Relaxed structures from a DFT study of an O vacancy near the interface of amorphous SiO2 on amorphous InGaZnO4 (model 2)

They can include metastable forms and reference structures, such as a clean host or a free molecule. Learned potentials proposed many of the starting structures, and made any amorphous part.

A periodic cell (Ga20In20O149Si35Zn20, charge +2), relaxed in HSE06:
244
Lattice="11 0 0 0 11 0 0 0 26.7144" pbc="T T T"
O 4.717 3.051 0
In 8.292 5.63 0.02
O 1.332 6.941 0.056
O 3.522 9.125 0.056
In 10.952 9.125 0.054
Zn 8.947 1.13 0.201
O 6.936 1.363 0.191
Zn 10.661 3.422 0.576
O 7.182 3.874 0.594
O 6.696 6.841 0.68
Zn 5.849 0.021 0.931
O 6.829 9.395 0.901
O 9.709 10.569 1.012
Ga 2.523 10.551 1.065
Zn 2.777 7.671 1.212
O 9.868 7.867 1.335
Zn 2.3 2.622 1.673
Zn 0.015 6.332 1.655
O 4.198 0.013 1.8
O 9.478 2.382 1.767
O 3.997 6.33 1.76
O 1.497 9.163 1.788
O 0.929 4.137 1.946
O 9.114 5.359 2.033
O 1.589 0.889 2.092
In 8.547 9.211 2.255
Zn 10.513 0.773 2.439
In 7.939 3.476 2.64
In 5.806 6.668 2.566
O 3.396 3.368 3.028
O 1.373 6.774 3.013
In 2.865 5.344 3.222
O 6.627 2.073 3.44
O 7.504 7.672 3.415
Ga 4.527 10.224 3.469
O 6.837 5.132 3.635
Ga 1.56 8.531 3.616
O 8.926 10.816 3.567
O 3.48 8.731 3.733
O 6.332 10.194 3.722
In 0.164 3.65 3.81
Ga 8.662 6.083 3.755
Zn 4.777 2.386 3.893
Zn 1.898 0.744 4.109
O 0.212 1.675 4.259
Ga 7.358 0.652 4.401
O 9.262 4.119 4.4
O 3.815 0.623 4.463
O 4.44 6.253 4.474
O 0.906 9.987 4.595
O 9.886 6.896 4.795
Zn 10.092 0.148 5.146
O 1.597 4.658 5.112
Zn 6.892 8.69 5.077
Ga 5.813 5.195 5.278
Ga 3.7 7.725 5.478
O 4.694 3.614 5.576
O 1.784 7.798 5.611
O 8.613 1.39 5.675
O 5.003 9.039 5.935
Ga 2.866 3.657 6.077
O 8.256 9.567 6.135
O 6.169 0.846 6.151
In 0.229 6.374 6.206
O 6.61 6.746 6.191
O 2.504 1.86 6.403
In 9.077 3.293 6.407
O 7.098 4.261 6.362
In 4.274 0.069 6.473
Ga 1.1 9.492 6.455
Zn 6.187 2.639 6.821
O 0.033 0.011 6.891
O 3.943 6.809 7.15
Zn 7.851 0.375 7.276
O 9.489 5.282 7.331
O 2.685 9.97 7.319
Ga 0.921 1.526 7.359
O 10.897 3.047 7.438
Ga 7.662 5.779 7.39
Zn 5.561 7.854 7.496
O 10.863 8.36 7.499
Ga 9.023 8.776 7.556
O 3.045 4.16 7.835
O 7.793 2.329 8.126
O 1.083 6.125 8.225
Ga 2.95 5.956 8.373
O 8.098 7.393 8.421
O 4.552 0.794 8.579
Zn 3.362 2.409 8.628
Zn 10.936 4.564 8.739
O 8.415 10.119 8.75
O 1.706 1.483 9.048
O 5.411 8.898 9.044
O 6.946 5.192 9.127
In 3.517 9.802 9.207
Ga 0.629 7.888 9.282
O 2.561 7.849 9.664
Ga 8.498 2.74 9.765
Ga 8.64 6.188 9.882
Zn 9.904 10.63 9.936
O 9.921 1.594 9.98
O 0.577 9.656 10.044
O 3.85 5.611 10.056
O 4.433 3.121 10.245
O 9.368 4.42 10.229
Ga 5.529 4.688 10.164
O 10.24 7.156 10.217
In 7.124 8.997 10.181
Ga 0.63 2.135 10.35
In 5.24 1.218 10.58
O 1.075 3.951 10.594
O 7.316 2.117 11.07
O 3.536 10.798 11.08
Ga 2.828 4.307 11.241
O 7.782 7.193 11.195
Ga 3.457 7.248 11.268
O 8.804 9.802 11.434
O 6.154 10.523 11.369
O 5.151 7.826 11.841
In 1.526 10.271 11.807
O 0.864 1.234 11.88
O 5.968 4.79 11.926
Zn 10.526 4.683 12.036
O 2.687 5.903 12.314
In 9.586 8.007 12.281
In 7.74 0.404 12.394
O 2.672 8.577 12.444
In 4.521 9.659 12.685
O 3.015 3.379 12.797
Zn 6.959 3.374 12.8
O 10.738 6.394 12.81
In 6.55 6.535 12.828
O 6.137 1.721 13.314
O 0.212 9.198 13.305
Zn 1.345 7.234 13.351
In 1.427 2.167 13.625
O 10.588 3.324 13.578
O 8.269 4.413 13.709
O 1.928 0.07 13.924
O 8.135 7.438 13.853
In 3.274 4.998 14.209
O 8.374 10.874 14.166
O 5.312 10.496 14.298
O 5.136 6.212 14.423
Si 0.849 10.055 14.579
Si 5.497 1.041 14.665
Si 9.419 3.779 14.672
O 4.048 1.705 15.002
O 2.136 6.565 15.08
O 2.054 3.379 15.206
O 10.741 10.96 15.299
O 8.749 2.552 15.517
Si 8.119 7.729 15.462
Si 9.195 10.496 15.465
O 3.991 8.312 15.58
O 1.468 9.025 15.637
Si 5.205 7.26 15.701
O 6.564 8.095 15.74
O 9.171 8.904 15.736
O 10.098 4.73 15.825
O 6.396 1.412 15.951
Si 3.281 2.692 16.001
Si 2.493 7.856 16.021
O 4.252 4.016 16.189
O 8.459 6.538 16.475
Si 7.877 1.647 16.554
O 8.609 0.232 16.759
O 4.974 6.379 17.025
Si 9.552 5.541 17.128
O 2.769 1.961 17.296
Si 4.893 4.841 17.46
O 2.465 7.617 17.595
O 6.349 4.318 17.763
O 7.774 2.225 18.047
O 10.63 6.341 18.04
O 8.862 4.579 18.216
O 0.598 0.797 18.317
Si 1.887 1.765 18.62
Si 7.578 3.71 18.609
O 3.905 4.614 18.692
O 1.355 3.17 19.19
Si 2.602 7.895 19.179
O 9.877 9.749 19.241
Si 10.817 0.051 19.534
O 3.063 9.401 19.507
O 2.92 1.052 19.637
Si 10.884 6.573 19.644
O 1.178 7.517 19.813
O 3.694 6.936 19.854
Si 3.846 5.367 20.137
O 7.296 3.72 20.182
O 9.885 1.12 20.332
O 0.106 5.14 20.387
O 9.711 7.413 20.395
Si 2.605 10.664 20.407
O 1.006 10.589 20.546
Si 1.223 3.982 20.585
Si 9.307 8.968 20.58
O 2.624 4.712 20.944
O 5.229 5.204 20.895
O 7.721 9.014 20.947
Si 6.481 4.361 21.42
O 0.951 2.886 21.748
Si 9.384 0.567 21.776
O 9.849 9.966 21.803
O 7.769 0.496 21.897
O 3.271 10.747 21.852
O 7.397 5.39 22.22
Si 7.244 9.968 22.193
O 5.893 3.152 22.311
O 5.652 9.833 22.255
O 10.025 1.512 22.914
Si 4.417 10.586 22.951
Si 0.445 2.26 23.139
O 8.833 7.355 23.349
O 9.647 4.959 23.411
O 4.97 0.988 23.534
Si 8.278 5.834 23.483
Si 5.343 2.542 23.67
O 7.84 9.672 23.684
O 1.351 1.194 23.992
O 3.962 3.256 24.201
O 0.477 3.447 24.231
O 3.799 9.749 24.18
O 0.953 5.967 24.378
Si 8.875 8.618 24.355
Si 10.783 4.858 24.516
O 6.467 2.795 24.822
O 10.303 9.137 24.834
O 7.526 5.581 24.861
O 3.21 7.262 24.927
Si 3.993 8.631 25.308
O 5.582 8.344 25.435
Si 2.078 6.26 25.493
Si 1.148 1.237 25.607
Si 3.46 3.413 25.715
O 8.174 8.121 25.765
O 2.792 4.853 25.96
O 10.204 4.877 26.062
O 10.727 1.783 26.156
O 2.334 2.297 26.244
O 1.466 10.782 26.241
Si 6.328 2.818 26.43
Si 6.754 8.201 26.507

A periodic cell (Ga20In20O149Si35Zn20, charge +1, net moment 1 μB), relaxed in HSE06:
244
Lattice="11 0 0 0 11 0 0 0 26.7144" pbc="T T T"
O 6.93 1.381 0.132
In 8.329 5.655 0.053
O 3.522 9.043 0.117
In 10.969 9.014 0.068
Zn 8.987 1.118 0.19
O 7.204 3.869 0.546
Zn 10.689 3.476 0.604
O 6.725 6.846 0.745
Zn 5.843 0.064 0.902
O 6.783 9.406 0.919
O 9.714 10.528 0.987
Ga 2.529 10.499 1.065
Zn 2.668 7.554 1.21
O 9.766 7.839 1.358
Zn 2.32 2.564 1.676
O 3.972 6.254 1.711
O 4.202 0.015 1.788
O 9.487 2.365 1.76
O 1.456 9.158 1.803
O 0.965 4.06 2.01
O 1.596 0.843 2.101
O 9.041 5.301 2.068
Zn 10.712 6.5 2.311
In 8.487 9.212 2.268
Zn 10.523 0.726 2.41
In 7.884 3.396 2.598
In 5.737 6.638 2.591
O 1.486 6.807 2.937
O 3.465 3.316 2.971
In 2.852 5.25 3.181
O 6.586 2.009 3.425
O 7.454 7.619 3.473
Ga 4.535 10.254 3.456
Ga 1.611 8.559 3.624
O 8.911 10.788 3.557
O 6.753 5.055 3.654
In 0.079 3.602 3.81
Ga 8.489 5.96 3.806
O 3.503 8.76 3.751
O 6.323 10.166 3.773
Zn 4.771 2.391 4.004
Zn 1.897 0.729 4.111
O 0.207 1.636 4.259
Ga 7.336 0.633 4.436
O 9.153 4.013 4.382
O 4.428 6.252 4.424
O 10.059 6.675 4.418
O 3.8 0.606 4.506
O 0.886 9.979 4.601
Zn 10.106 0.118 5.129
O 1.52 4.648 5.083
Zn 6.86 8.653 5.121
Ga 5.734 5.137 5.326
Ga 3.689 7.695 5.462
O 4.553 3.668 5.572
O 1.752 7.771 5.551
O 8.616 1.299 5.665
O 5.021 8.964 5.988
Ga 2.768 3.712 6.142
In 0.211 6.351 6.114
O 6.168 0.864 6.206
O 6.6 6.655 6.207
O 8.243 9.497 6.181
In 9.025 3.201 6.386
O 7.046 4.169 6.402
O 2.49 1.883 6.516
Ga 1.068 9.467 6.458
In 4.307 10.971 6.485
O 0.015 10.986 6.911
Zn 6.176 2.591 7.133
O 9.51 5.264 7.115
O 3.908 6.707 7.059
Zn 7.877 0.311 7.297
O 2.665 9.866 7.279
Ga 0.886 1.482 7.439
O 10.864 2.991 7.4
Ga 7.678 5.686 7.392
Zn 5.527 7.72 7.534
O 10.818 8.333 7.46
Ga 8.978 8.736 7.641
O 2.775 4.197 7.912
O 8.026 2.23 8.142
O 1.001 6.138 8.182
Zn 3.318 2.331 8.44
Ga 2.903 6.013 8.396
O 8.136 7.271 8.403
O 4.434 0.511 8.57
Zn 10.922 4.545 8.558
O 5.207 2.943 8.75
O 8.35 10.044 8.84
O 1.683 1.486 9.137
O 5.373 8.68 9.132
O 7.101 5.072 9.198
Ga 0.604 7.847 9.245
In 3.514 9.689 9.195
O 2.529 7.743 9.569
Ga 8.589 2.735 9.802
Ga 5.431 4.455 9.768
O 4.165 5.79 9.836
Ga 8.664 6.14 9.885
O 9.551 4.401 10.131
O 0.482 9.607 10.066
Zn 9.782 10.58 10.073
O 9.95 1.541 10.206
O 10.245 7.14 10.241
In 5.249 1.375 10.345
In 6.978 8.952 10.384
Ga 0.68 2.046 10.543
O 1.223 3.803 10.905
O 3.489 10.715 11.046
O 7.292 2.288 11.077
O 4.569 3.326 11.153
Ga 3.741 7.144 11.153
O 7.839 7.099 11.232
O 6.094 10.72 11.279
O 8.67 9.749 11.58
Ga 2.917 4.011 11.676
In 1.567 10.168 11.742
Zn 10.698 4.714 11.905
O 5.334 7.933 11.913
O 0.96 1.155 12.11
O 2.744 8.359 12.238
O 3.086 5.769 12.302
In 9.648 7.971 12.266
In 7.577 0.468 12.474
Zn 6.803 3.494 12.618
O 10.844 6.365 12.794
In 4.387 9.736 12.756
In 6.695 6.431 12.864
Zn 1.501 7.151 13.196
O 0.348 9.09 13.309
O 2.689 3.443 13.409
O 6.207 1.929 13.517
O 8.088 4.72 13.488
O 10.383 3.518 13.596
O 8.985 0.736 13.834
O 2.466 10.534 13.793
In 1.003 2.179 13.879
O 8.189 7.58 13.872
O 5.641 10.565 14.141
In 3.453 5.12 14.338
O 5.267 6.268 14.476
Si 1.162 9.909 14.49
Si 9.191 4.113 14.559
Si 5.634 1.06 14.769
O 0.182 0.123 14.97
Si 9.541 0.013 15.131
O 2.186 6.589 15.081
O 4.177 1.58 15.248
O 9.006 9.516 15.324
O 8.347 3.038 15.421
Si 8.192 8.139 15.391
O 1.677 2.557 15.713
O 9.833 5.07 15.719
O 4.05 8.294 15.682
Si 5.314 7.287 15.773
O 6.624 8.192 15.824
O 1.47 8.992 15.773
O 6.621 1.189 16.054
Si 2.537 7.831 16.085
Si 3.187 2.454 16.159
O 3.897 4.026 16.189
O 9.204 0.802 16.487
Si 8.015 1.885 16.495
O 8.882 7.274 16.543
O 5.112 6.265 17.011
Si 9.41 5.857 17.08
Si 4.676 4.78 17.463
O 2.536 7.527 17.649
O 3.166 1.955 17.674
O 5.944 3.914 17.852
O 8.256 5.084 17.903
O 8.003 2.451 18.001
O 10.582 6.163 18.148
O 0.76 0.787 18.413
Si 7.42 3.854 18.52
O 3.654 4.839 18.678
Si 2.028 1.771 18.8
Si 2.574 7.919 19.22
O 9.886 9.774 19.242
O 1.413 3.185 19.27
O 2.989 9.454 19.466
Si 10.864 0.052 19.562
Si 10.858 6.541 19.709
O 1.132 7.521 19.794
O 2.907 1.076 19.969
O 3.649 7.047 20.029
O 7.364 3.883 20.123
Si 3.792 5.457 20.178
O 9.92 1.129 20.339
O 9.686 7.424 20.41
O 0.116 5.14 20.496
Si 2.564 10.605 20.531
Si 9.296 8.987 20.578
O 0.967 10.521 20.633
Si 1.253 3.993 20.663
O 5.244 5.234 20.763
O 7.706 9.044 20.936
O 2.639 4.749 21.044
Si 6.491 4.441 21.372
Si 9.391 0.581 21.778
O 0.975 2.872 21.79
O 9.821 9.972 21.814
O 7.773 0.523 21.886
O 3.2 10.472 21.979
O 5.888 3.228 22.247
O 7.343 5.471 22.238
Si 7.253 9.994 22.201
O 5.663 9.862 22.287
O 10.029 1.508 22.928
Si 4.421 10.589 23.001
Si 0.445 2.258 23.174
O 4.886 1.083 23.375
O 9.597 4.959 23.41
O 8.819 7.377 23.376
Si 8.247 5.862 23.51
Si 5.31 2.611 23.6
O 7.844 9.701 23.692
O 1.365 1.208 24.015
O 3.951 3.342 24.162
O 0.45 3.461 24.237
O 0.914 5.986 24.288
Si 8.864 8.642 24.381
O 3.934 9.884 24.358
Si 10.755 4.874 24.502
O 6.447 2.795 24.752
O 3.196 7.337 24.785
O 7.514 5.61 24.896
O 10.293 9.152 24.854
Si 2.043 6.36 25.38
Si 4.003 8.628 25.352
O 5.573 8.254 25.47
Si 1.186 1.256 25.636
Si 3.449 3.507 25.684
O 8.158 8.154 25.79
O 2.76 4.95 25.891
O 10.199 4.885 26.047
O 10.768 1.804 26.187
O 2.354 2.362 26.232
O 1.523 10.8 26.24
Si 6.329 2.845 26.367
Si 6.742 8.188 26.547
O 1.302 7.127 26.592
O 4.729 3.141 26.652

A periodic cell (Ga20In20O149Si35Zn20), relaxed in HSE06:
244
Lattice="11 0 0 0 11 0 0 0 26.7144" pbc="T T T"
O 6.956 1.395 0.129
In 8.347 5.681 0.053
In 0.007 9.038 0.082
O 3.538 9.065 0.129
Zn 9.018 1.141 0.208
O 7.231 3.888 0.531
Zn 10.711 3.506 0.627
O 6.73 6.864 0.741
Zn 5.884 0.092 0.942
O 6.829 9.433 0.917
O 9.758 10.551 0.988
Ga 2.553 10.535 1.109
Zn 2.692 7.575 1.234
O 9.796 7.859 1.357
O 9.498 2.388 1.749
Zn 2.341 2.586 1.738
O 3.995 6.273 1.726
O 4.241 0.022 1.807
O 1.479 9.181 1.817
O 0.982 4.077 2.037
O 9.058 5.328 2.062
O 1.645 0.867 2.156
Zn 10.735 6.535 2.342
In 8.526 9.236 2.276
Zn 10.565 0.756 2.433
In 7.909 3.428 2.599
In 5.758 6.666 2.607
O 1.519 6.839 2.948
O 3.519 3.358 2.984
In 2.882 5.282 3.221
O 6.611 2.029 3.401
O 7.487 7.647 3.462
Ga 4.567 10.278 3.49
O 8.939 10.821 3.542
Ga 1.653 8.594 3.645
O 6.772 5.078 3.653
O 3.546 8.773 3.748
Ga 8.511 5.984 3.811
O 6.363 10.202 3.787
In 0.103 3.635 3.852
Zn 4.811 2.417 4.035
O 0.168 1.654 4.229
Zn 1.92 0.83 4.267
Ga 7.37 0.674 4.429
O 9.164 4.053 4.381
O 4.458 6.28 4.44
O 10.096 6.69 4.413
O 3.865 0.638 4.518
O 0.932 10.014 4.623
Zn 10.101 0.115 5.149
O 1.56 4.665 5.102
Zn 6.893 8.69 5.129
Ga 5.752 5.156 5.34
Ga 3.729 7.73 5.485
O 4.573 3.68 5.6
O 1.8 7.79 5.555
O 8.629 1.343 5.651
O 5.044 9.021 5.996
In 0.264 6.359 6.124
O 6.651 6.725 6.147
O 8.317 9.571 6.12
Ga 2.785 3.647 6.16
O 6.172 0.977 6.273
O 2.362 1.84 6.289
In 9.025 3.245 6.394
O 7.059 4.224 6.414
In 4.317 0.076 6.533
Ga 1.105 9.496 6.471
O 0.017 10.993 6.922
O 9.561 5.316 7.096
O 3.968 6.703 7.068
Zn 7.865 0.385 7.291
Zn 6.167 2.704 7.303
Ga 7.743 5.786 7.333
O 2.707 9.884 7.281
Ga 0.9 1.511 7.418
O 10.873 3.026 7.388
Zn 5.577 7.746 7.516
O 10.88 8.337 7.45
Ga 9.059 8.836 7.59
O 2.822 4.145 7.918
O 8.059 2.277 8.132
O 1.07 6.11 8.187
O 8.213 7.393 8.345
Ga 2.992 5.967 8.411
O 4.399 0.62 8.602
Zn 10.95 4.538 8.608
O 8.384 10.115 8.8
Zn 3.33 2.55 8.912
O 5.405 3.088 9.034
O 1.654 1.49 9.1
O 7.191 5.251 9.086
O 5.43 8.743 9.083
Ga 0.655 7.814 9.237
In 3.554 9.699 9.184
O 2.575 7.718 9.574
Ga 8.614 2.708 9.807
Ga 8.701 6.194 9.819
O 4.216 5.746 9.873
O 9.502 4.396 10.126
Ga 5.713 4.628 10.055
O 0.502 9.57 10.054
Zn 9.823 10.567 10.062
O 9.952 1.506 10.193
O 10.299 7.099 10.238
In 7.047 8.992 10.304
In 5.285 1.353 10.385
Ga 0.678 1.989 10.546
O 3.729 2.656 10.897
O 1.041 3.788 10.899
O 7.344 2.187 11.083
O 3.471 10.544 11.071
Ga 3.681 7.07 11.166
O 7.844 7.139 11.174
O 6.097 10.663 11.276
O 8.699 9.754 11.557
Ga 2.72 3.882 11.713
In 1.556 10.102 11.759
Zn 10.564 4.677 11.912
O 5.275 7.847 11.917
O 0.912 1.091 12.122
O 3.032 5.646 12.269
In 9.608 7.952 12.263
O 2.684 8.246 12.301
Zn 6.696 3.573 12.418
In 7.571 0.467 12.456
In 6.648 6.34 12.724
O 10.748 6.319 12.825
In 4.374 9.636 12.766
Zn 1.413 7.077 13.205
O 0.287 9.048 13.315
O 6.149 1.998 13.449
O 2.553 3.422 13.483
O 8.033 4.687 13.478
O 10.314 3.463 13.597
O 8.109 7.524 13.821
O 2.417 10.472 13.813
O 8.935 0.711 13.86
In 0.908 2.112 13.904
O 5.611 10.598 14.082
In 3.408 5.088 14.308
O 5.246 6.191 14.406
Si 9.126 4.084 14.542
Si 1.106 9.856 14.496
Si 5.583 1.103 14.687
O 0.119 0.059 14.999
O 2.122 6.519 15.094
Si 9.477 10.955 15.14
O 4.117 1.582 15.19
Si 8.121 8.08 15.336
O 8.947 9.452 15.291
O 8.319 3.015 15.444
O 4 8.231 15.579
O 9.794 5.042 15.698
Si 5.269 7.227 15.685
O 1.599 2.45 15.753
O 6.555 8.16 15.767
O 1.414 8.93 15.777
O 6.547 1.205 15.997
Si 3.129 2.417 16.133
Si 2.501 7.782 16.053
O 3.824 3.998 16.178
O 9.109 0.729 16.499
Si 7.949 1.847 16.479
O 8.79 7.223 16.512
O 5.061 6.228 16.943
Si 9.364 5.826 17.052
Si 4.63 4.753 17.429
O 2.567 7.516 17.626
O 3.171 1.928 17.658
O 5.905 3.901 17.826
O 8.239 5.032 17.898
O 7.927 2.396 17.996
O 10.533 6.168 18.12
O 0.762 0.77 18.415
Si 7.376 3.817 18.5
O 3.645 4.838 18.675
Si 2.035 1.754 18.785
Si 2.572 7.911 19.192
O 1.422 3.168 19.261
O 9.888 9.767 19.253
O 2.986 9.446 19.447
Si 10.871 0.042 19.569
Si 10.844 6.534 19.676
O 1.119 7.514 19.742
O 2.913 1.064 19.961
O 3.634 7.045 20.026
O 7.325 3.862 20.105
Si 3.79 5.457 20.172
O 9.936 1.122 20.351
O 9.69 7.416 20.412
O 0.121 5.132 20.459
Si 2.574 10.593 20.522
Si 1.256 3.985 20.648
Si 9.304 8.98 20.591
O 0.978 10.508 20.636
O 5.241 5.251 20.77
O 2.638 4.743 21.037
O 7.717 9.043 20.957
Si 6.487 4.443 21.365
Si 9.412 0.576 21.791
O 0.977 2.872 21.784
O 9.837 9.965 21.824
O 7.795 0.524 21.901
O 3.223 10.455 21.963
O 5.88 3.241 22.249
O 7.372 5.457 22.221
Si 7.272 9.998 22.223
O 5.683 9.868 22.312
O 10.054 1.503 22.939
Si 4.428 10.595 23.004
Si 0.467 2.265 23.182
O 4.877 1.097 23.36
O 9.632 4.984 23.401
O 8.821 7.387 23.365
Si 8.267 5.863 23.499
Si 5.311 2.62 23.605
O 7.871 9.711 23.711
O 1.391 1.224 24.029
O 3.96 3.356 24.173
O 0.474 3.48 24.228
O 0.947 6.001 24.297
Si 8.887 8.638 24.39
O 3.931 9.9 24.36
Si 10.782 4.893 24.505
O 6.457 2.792 24.747
O 3.228 7.352 24.797
O 7.537 5.605 24.884
O 10.319 9.137 24.859
Si 2.072 6.379 25.394
Si 4.021 8.653 25.369
O 5.598 8.301 25.474
Si 1.214 1.281 25.655
Si 3.47 3.524 25.702
O 8.178 8.14 25.791
O 2.788 4.97 25.903
O 10.219 4.902 26.044
O 10.794 1.836 26.188
O 2.377 2.385 26.245
O 1.552 10.828 26.267
Si 6.355 2.856 26.366
O 1.331 7.149 26.6
Si 6.764 8.21 26.555
O 4.758 3.157 26.656

A periodic cell (Ga20In20O149Si35Zn20), relaxed in HSE06:
244
Lattice="11 0 0 0 11 0 0 0 26.7144" pbc="T T T"
In 8.347 5.668 0.041
O 6.961 1.383 0.144
In 0.022 9.023 0.08
O 3.562 9.051 0.145
Zn 9.028 1.125 0.208
O 7.236 3.875 0.536
Zn 10.716 3.496 0.619
O 6.726 6.846 0.731
O 6.85 9.42 0.908
Zn 5.894 0.071 0.956
O 9.774 10.537 0.98
Ga 2.564 10.522 1.114
Zn 2.71 7.559 1.24
O 9.809 7.848 1.356
O 9.513 2.374 1.749
Zn 2.349 2.566 1.728
O 4.007 6.245 1.729
O 4.248 0.015 1.82
O 1.494 9.167 1.821
O 0.993 4.058 2.027
O 9.067 5.31 2.045
O 1.653 0.849 2.167
Zn 10.75 6.514 2.324
In 8.54 9.223 2.268
Zn 10.578 0.739 2.432
In 7.917 3.406 2.595
In 5.767 6.642 2.604
O 1.535 6.814 2.927
O 3.515 3.327 2.995
In 2.893 5.258 3.223
O 6.625 2.011 3.422
O 7.495 7.621 3.442
Ga 4.577 10.253 3.496
O 8.945 10.824 3.517
O 6.786 5.056 3.645
Ga 1.675 8.562 3.642
In 0.117 3.599 3.834
Ga 8.528 5.968 3.789
O 3.566 8.745 3.752
O 6.377 10.182 3.766
Zn 4.816 2.381 4.028
O 0.175 1.624 4.245
Zn 1.934 0.807 4.271
Ga 7.384 0.643 4.433
O 9.181 4.035 4.364
O 10.114 6.674 4.383
O 3.882 0.602 4.545
O 4.465 6.245 4.456
O 0.94 9.981 4.618
Zn 10.094 0.05 5.139
O 1.572 4.642 5.089
Zn 6.909 8.656 5.099
Ga 5.775 5.118 5.332
O 1.824 7.739 5.528
Ga 3.75 7.696 5.509
O 4.591 3.646 5.591
O 8.649 1.323 5.66
O 5.088 8.976 5.981
O 8.399 9.515 5.998
Ga 2.803 3.623 6.138
In 0.291 6.333 6.09
O 6.661 6.676 6.15
O 6.211 0.888 6.298
O 2.361 1.824 6.279
In 9.054 3.241 6.371
O 7.074 4.175 6.404
Ga 1.125 9.472 6.454
In 4.341 0.004 6.555
O 0.026 10.969 6.925
O 9.607 5.327 7.053
O 3.997 6.706 7.126
O 2.74 9.766 7.244
Zn 7.929 0.417 7.305
Zn 6.201 2.626 7.279
Ga 7.787 5.746 7.313
Ga 0.882 1.518 7.372
O 10.893 3.054 7.362
O 10.911 8.307 7.412
Zn 5.623 7.75 7.529
Ga 9.089 8.782 7.481
O 2.846 4.119 7.896
O 8.13 2.314 8.151
O 1.114 6.132 8.211
O 8.199 7.393 8.286
Ga 3.002 5.928 8.432
O 4.241 0.555 8.61
Zn 0.009 4.549 8.614
O 8.51 10.118 8.676
Zn 3.295 2.479 8.86
O 5.417 2.846 8.995
O 1.521 1.513 9.095
O 7.359 5.116 9.066
O 5.473 8.805 9.068
Ga 0.7 7.835 9.217
In 3.526 9.66 9.211
Zn 5.598 4.609 9.633
O 2.599 7.753 9.658
Ga 8.543 2.993 9.781
Ga 8.733 6.266 9.797
Zn 10.046 10.55 9.805
O 0.743 9.652 9.923
O 4.083 5.687 9.963
O 9.62 4.516 10.127
O 10.293 7.245 10.207
In 7.161 9.123 10.192
O 9.755 1.521 10.342
In 5.096 1.265 10.488
Ga 0.563 2.039 10.536
O 3.632 2.669 10.829
O 1.023 3.81 10.877
O 7.795 7.244 11.077
O 6.523 10.95 11.054
Ga 3.603 7.097 11.211
O 3.641 10.565 11.165
O 7.551 2.663 11.324
O 8.96 9.774 11.369
Ga 2.719 3.961 11.655
In 1.605 10.151 11.774
In 8.251 0.712 11.94
O 5.2 7.872 11.914
O 0.832 1.068 12.041
Zn 10.633 4.635 12.029
O 2.878 5.727 12.304
In 9.563 7.948 12.253
O 2.677 8.363 12.428
In 6.495 6.308 12.558
Ga 6.859 3.708 12.748
O 10.722 6.338 12.814
In 4.396 9.577 12.908
O 5.79 2.342 13.347
Zn 1.362 7.126 13.263
O 0.247 9.075 13.267
O 2.636 3.411 13.414
O 10.553 3.333 13.629
O 8.02 7.306 13.71
O 8.489 0.476 13.9
In 1.184 1.933 13.894
O 8.166 4.285 13.92
O 2.116 10.774 13.91
O 5.484 10.793 14.035
In 3.331 5.082 14.338
O 5.105 6.221 14.399
Si 0.884 9.926 14.521
Si 5.494 1.313 14.566
Si 9.452 3.792 14.752
O 10.799 0.018 15.039
O 2.075 6.562 15.116
O 9.013 9.126 15.143
Si 9.177 10.729 15.118
O 4.035 1.624 15.221
Si 8.057 7.84 15.233
O 3.945 8.316 15.541
Si 5.188 7.259 15.649
O 6.512 8.148 15.647
O 9.01 2.595 15.738
O 1.343 8.979 15.738
O 6.51 1.615 15.797
O 1.597 2.543 15.771
O 10.062 4.899 15.803
Si 2.447 7.854 16.037
Si 3.114 2.478 16.198
O 3.819 4.046 16.225
O 8.593 6.897 16.412
O 8.603 0.218 16.546
Si 7.94 1.687 16.524
O 4.989 6.322 16.956
Si 9.444 5.696 17.068
Si 4.673 4.814 17.431
O 2.529 7.613 17.612
O 3.162 1.961 17.71
O 6.019 4.034 17.724
O 7.793 2.223 18.043
O 8.486 4.777 17.982
O 10.523 6.31 18.112
O 0.747 0.816 18.452
Si 7.404 3.715 18.502
O 3.744 4.812 18.723
Si 2.022 1.795 18.83
Si 2.575 7.96 19.188
O 1.417 3.217 19.284
O 9.883 9.805 19.281
O 2.987 9.492 19.465
Si 10.862 0.076 19.603
Si 10.845 6.596 19.68
O 1.138 7.553 19.771
O 2.891 1.107 20.014
O 3.66 7.078 19.973
O 7.238 3.802 20.097
Si 3.812 5.497 20.192
O 9.924 1.154 20.387
O 0.105 5.179 20.442
O 9.698 7.46 20.443
Si 9.301 9.018 20.616
Si 2.565 10.623 20.55
Si 1.247 4.045 20.662
O 0.97 10.535 20.666
O 5.236 5.311 20.863
O 2.625 4.818 21.04
O 7.714 9.078 20.979
Si 6.474 4.432 21.374
Si 9.408 0.607 21.83
O 0.971 2.935 21.805
O 9.832 9.997 21.855
O 7.792 0.548 21.96
O 3.219 10.46 21.986
O 7.429 5.407 22.198
O 5.861 3.239 22.267
O 5.683 9.88 22.342
Si 7.272 10.014 22.257
O 10.064 1.538 22.967
Si 4.421 10.598 23.027
Si 0.483 2.292 23.197
O 4.862 1.099 23.391
O 9.671 4.978 23.404
O 8.823 7.372 23.359
Si 8.293 5.839 23.487
Si 5.304 2.62 23.624
O 7.874 9.698 23.737
O 1.406 1.232 24.027
O 3.959 3.364 24.192
O 0.511 3.487 24.267
O 0.969 6.008 24.302
Si 8.896 8.616 24.392
O 3.924 9.897 24.38
Si 10.808 4.899 24.518
O 6.456 2.781 24.76
O 3.253 7.341 24.809
O 7.554 5.571 24.867
O 10.329 9.113 24.86
Si 2.091 6.377 25.404
Si 4.037 8.646 25.379
O 5.616 8.304 25.466
Si 1.225 1.272 25.654
Si 3.474 3.521 25.721
O 8.193 8.101 25.792
O 2.791 4.966 25.928
O 10.235 4.91 26.053
O 10.802 1.821 26.188
O 2.384 2.376 26.259
O 1.57 10.821 26.267
Si 6.357 2.841 26.378
O 1.346 7.151 26.605
Si 6.777 8.195 26.551
O 4.761 3.147 26.673
